Relaxed surfaces of Cu6TaNbS8 (P-4m2)

Miller indices refer to the conventional cell with roughly a = 7.8 Å, c = 5.5 Å. A slab's termination, or an adsorbate's site, needn't be the most stable one. Unless it was free, the lattice is the bulk crystal's, which may come from another functional.

A (110) slab (12 Cu, 2 Nb, 16 S and 2 Ta atoms), relaxed in r2SCAN with the first 16 atoms held:
32
Lattice="5.4895 0 0 0 10.9782 0 0 0 24.4733" pbc="T T F"
Cu 0 0 10.2
Ta 2.745 0 10.2
Cu 2.745 2.75 10.2
Cu 0 5.489 10.2
Nb 2.745 5.489 10.2
Cu 2.745 8.228 10.2
S 1.414 1.331 11.532
S 4.079 4.155 11.534
S 1.41 6.823 11.534
S 4.076 9.647 11.532
Cu 2.745 5.489 12.939
Cu 2.745 0 12.951
S 4.079 1.334 14.356
S 1.414 4.158 14.358
S 4.076 6.821 14.358
S 1.41 9.644 14.356
Cu 2.745 0 7.644
Cu 2.745 5.489 7.64
S 4.09 1.345 8.809
S 1.4 4.143 8.796
S 4.09 6.835 8.796
S 1.4 9.634 8.809
Cu 0 0 15.671
Nb 2.745 0 15.741
Cu 2.746 2.739 15.677
Cu 0 5.489 15.684
Ta 2.745 5.489 15.732
Cu 2.743 8.239 15.677
S 1.372 1.371 16.935
S 4.103 4.129 16.946
S 1.386 6.849 16.946
S 4.117 9.607 16.935

A (001) slab (12 Cu, 2 Nb, 16 S and 2 Ta atoms), relaxed in r2SCAN with the first 10 atoms held:
32
Lattice="7.7628 0 0 0 7.7628 0 0 0 25.8789" pbc="T T F"
S 0 1.886 11.529
S 3.881 1.998 11.526
S 3.881 5.764 11.526
S 0 5.877 11.529
Cu 0 0 12.939
Cu 3.881 3.881 12.939
S 1.886 0 14.35
S 5.877 0 14.35
S 1.998 3.881 14.353
S 5.764 3.881 14.353
Cu 3.881 3.881 7.686
S 1.94 0 8.921
S 5.823 0 8.921
S 1.981 3.881 8.853
S 5.782 3.881 8.853
Nb 0 0 10.139
Cu 1.958 1.905 10.224
Cu 5.804 1.905 10.224
Ta 3.881 3.881 10.227
Cu 1.958 5.858 10.224
Cu 5.804 5.858 10.224
Nb 0 0 15.648
Cu 1.969 1.914 15.666
Cu 5.794 1.914 15.666
Ta 3.881 3.881 15.733
Cu 1.969 5.848 15.666
Cu 5.794 5.848 15.666
S 0 1.904 17.029
S 3.881 1.958 16.967
S 3.881 5.805 16.967
S 0 5.859 17.029
Cu 0 0 18.187

A (100) slab (12 Cu, 2 Nb, 16 S and 2 Ta atoms), relaxed in r2SCAN with the first 12 atoms held:
32
Lattice="5.4895 0 0 0 7.7628 0 0 0 30.4255" pbc="T T F"
Cu 0 0 13.276
Nb 2.745 0 13.276
S 4.079 1.886 13.276
S 4.079 5.877 13.276
S 1.41 0 15.162
Cu 2.745 1.937 15.213
Cu 2.745 5.826 15.213
S 1.414 3.881 15.275
S 4.076 1.998 17.158
Cu 0 3.881 17.158
Ta 2.745 3.881 17.158
S 4.076 5.764 17.158
S 1.338 3.627 7.503
Cu 2.584 1.84 7.834
Cu 5.484 3.818 9.409
Ta 2.739 3.895 9.354
S 4.112 5.713 9.39
S 4.068 1.945 9.477
S 1.428 3.915 11.259
Cu 2.801 5.83 11.313
S 1.412 0.001 11.391
Cu 2.707 1.975 11.364
S 1.416 3.88 19.039
Cu 2.802 1.931 19.125
Cu 2.706 5.868 19.08
S 1.425 0.031 19.173
S 4.126 1.825 21.027
S 4.06 5.816 20.954
Cu 5.478 7.68 21.015
Nb 2.732 0.017 21.09
Cu 2.568 5.704 22.583
S 1.31 7.472 22.93

A (111) slab (18 Cu, 3 Nb, 24 S and 3 Ta atoms), relaxed in r2SCAN with the first 24 atoms held:
48
Lattice="9.5076 0 0 3.1695 8.9638 0 0 0 26.5487" pbc="T T F"
Cu 3.169 2.241 11.332
S 3.985 4.449 11.274
Cu 6.342 4.484 11.336
Cu 9.508 6.723 11.332
S 10.322 8.932 11.277
Cu 12.673 8.961 11.327
S 0.816 2.207 11.39
S 7.153 6.691 11.386
Ta 1.584 1.12 13.272
S 3.89 1.12 13.273
S 7.152 3.424 13.273
Cu 9.504 3.366 13.272
Nb 7.923 5.602 13.272
S 10.233 5.602 13.272
Cu 6.342 7.838 13.272
S 3.985 7.91 13.272
Cu 0 0 15.213
S 0.816 2.207 15.155
Cu 3.172 2.243 15.217
Cu 6.338 4.482 15.213
S 7.152 6.691 15.159
Cu 9.504 6.72 15.209
S 3.984 4.45 15.267
S 10.323 8.93 15.271
S 7.295 0.204 7.51
S 4.112 4.654 7.512
Cu 9.47 0.194 7.823
Cu 6.295 4.671 7.806
S 4.04 1.207 9.42
Cu 6.385 1.174 9.426
Ta 4.731 3.374 9.365
S 7.097 3.411 9.445
Cu 3.201 5.659 9.427
S 10.378 5.676 9.435
S 3.928 7.885 9.448
Nb 11.059 7.851 9.36
S 4.039 1.196 17.112
Cu 6.37 1.177 17.118
S 7.099 3.403 17.095
Cu 3.215 5.656 17.118
S 10.378 5.687 17.122
S 3.926 7.893 17.102
Nb 4.723 3.371 17.185
Ta 11.067 7.855 17.18
Cu 9.459 0.185 18.743
Cu 6.304 4.679 18.718
S 7.276 0.169 19.033
S 4.13 4.689 19.034
